Relaxed point defects in Nb5S2 (I4/mmm)

Each is one defect in a periodic cell, named by the atoms that it adds and removes. Nearby atoms may have rearranged, and its site needn't be the most stable one. Unless it was free, the lattice is the bulk crystal's, which may come from another functional.

One interstitial He atom (HeNb45S18), relaxed in r2SCAN+rVV10 with the lattice free:
64
Lattice="0 9.9427 -0.0005 4.9714 -4.972 11.2403 19.8855 -0.0013 22.4802" pbc="T T T"
S 3.31 0.011 6.832
S 3.31 3.333 6.832
S 3.302 6.644 6.933
Nb 4.971 1.672 7.714
Nb 4.971 -1.613 7.797
Nb 4.971 4.958 7.796
Nb 6.623 0.02 9.565
Nb 6.623 3.324 9.565
Nb 6.617 6.643 9.63
Nb 4.971 1.672 11.127
Nb 4.971 -1.645 11.215
Nb 8.289 1.672 11.214
Nb 4.971 4.99 11.214
Nb 8.273 -1.629 11.287
Nb 8.273 4.974 11.286
Nb 6.631 0.012 12.813
Nb 6.631 3.332 12.811
Nb 6.629 -3.299 12.887
Nb 9.943 0.014 12.887
Nb 9.943 3.33 12.886
Nb 9.943 6.644 12.935
Nb 8.318 1.672 14.591
Nb 11.568 1.672 14.591
Nb 8.312 -1.668 14.679
Nb 8.312 5.014 14.676
Nb 11.573 5.014 14.676
Nb 11.573 8.275 14.679
S 13.239 -0.003 15.486
S 13.238 3.349 15.484
S 9.943 0.023 15.613
S 9.943 3.322 15.611
S 13.265 6.644 15.612
S 9.943 -3.299 15.673
S 11.604 -1.639 18.072
S 11.604 4.982 18.072
S 11.612 1.672 18.173
S 14.914 4.973 18.173
S 14.914 8.312 18.172
S 14.914 1.671 18.588
Nb 13.228 -3.3 19.037
Nb 16.6 6.642 19.036
Nb 13.196 -0.048 19.185
Nb 16.633 -0.048 19.185
Nb 13.195 3.39 19.186
Nb 16.633 3.39 19.186
Nb 18.233 4.991 20.805
Nb 18.233 8.295 20.805
Nb 14.914 -1.654 20.87
Nb 18.24 1.671 20.87
Nb 14.914 4.998 20.871
Nb 14.914 1.671 21.047
Nb 16.584 0.002 22.526
Nb 16.584 3.341 22.527
Nb 16.568 6.643 22.454
Nb 18.225 -1.64 24.052
Nb 18.227 1.672 24.127
Nb 18.226 4.983 24.053
Nb 19.885 6.642 25.666
Nb 19.885 0.047 25.831
Nb 19.885 3.298 25.832
S 21.562 -1.623 26.724
S 21.561 4.968 26.726
S 21.535 1.672 26.852
He 19.885 -3.297 27.644
